Relaxed surfaces of Li2Mn2S3O12 (Pbcn)

Miller indices refer to the conventional cell with roughly a = 12.6 Å, b = 8.8 Å, c = 9.0 Å. A slab's termination, or an adsorbate's site, needn't be the most stable one. Unless it was free, the lattice is the bulk crystal's, which may come from another functional.

A (100) slab (8 Li, 8 Mn, 48 O and 12 S atoms), relaxed in r2SCAN+U:
76
Lattice="8.7092 0 0 0 8.9071 0 0 0 25.9821" pbc="T T F"
O 7.377 2.284 7.585
O 1.578 4.314 7.607
O 1.33 6.738 7.585
O 7.13 8.767 7.607
Li 1.701 2.469 7.712
Li 7.006 6.922 7.711
O 0.602 0.887 7.833
O 8.105 5.34 7.833
S 7.849 1.003 8.157
S 0.858 5.456 8.157
O 3.094 1.428 8.603
Mn 6.616 3.938 8.645
O 5.613 5.882 8.601
Mn 2.091 8.391 8.645
O 4.715 3.14 8.993
O 3.992 7.594 8.991
O 7.714 1.063 9.631
O 0.993 5.516 9.631
S 3.879 2.142 9.658
S 4.828 6.595 9.657
O 4.656 1.188 10.448
O 4.051 5.642 10.446
O 2.89 2.806 10.562
O 7.273 4.013 10.592
O 5.818 7.259 10.559
O 1.434 8.466 10.592
Mn 6.477 0.366 11.141
Mn 2.23 4.82 11.141
O 0.553 3.397 11.833
O 8.155 7.851 11.834
S 7.792 3.549 11.887
S 0.916 8.003 11.887
Li 1.827 1.89 12.018
Li 6.881 6.344 12.017
O 7.176 2.265 12.287
O 1.533 6.719 12.287
O 1.267 0.157 12.87
O 7.441 4.611 12.87
O 5.622 0.157 13.112
O 3.088 4.611 13.112
O 2.822 2.265 13.695
O 5.888 6.718 13.695
Li 6.183 1.89 13.965
Li 2.528 6.344 13.964
O 4.909 3.397 14.148
S 3.438 3.549 14.095
O 3.801 7.851 14.149
S 5.272 8.003 14.095
Mn 2.124 0.367 14.841
Mn 6.586 4.82 14.841
O 7.246 2.806 15.423
O 2.92 4.012 15.39
O 1.464 7.259 15.42
O 5.791 8.466 15.39
O 0.304 1.188 15.536
O 8.408 5.641 15.534
S 8.235 2.142 16.325
S 0.476 6.595 16.324
O 3.361 1.062 16.351
O 5.35 5.516 16.352
O 0.362 3.14 16.991
O 8.349 7.593 16.989
Mn 2.263 3.938 17.337
Mn 6.448 8.391 17.337
O 7.451 1.428 17.381
O 1.261 5.882 17.379
S 3.496 1.002 17.825
S 5.215 5.456 17.825
O 4.959 0.887 18.149
O 3.752 5.341 18.149
Li 6.057 2.468 18.271
Li 2.653 6.922 18.27
O 3.025 2.284 18.397
O 5.934 4.314 18.376
O 5.687 6.738 18.397
O 2.777 8.768 18.375
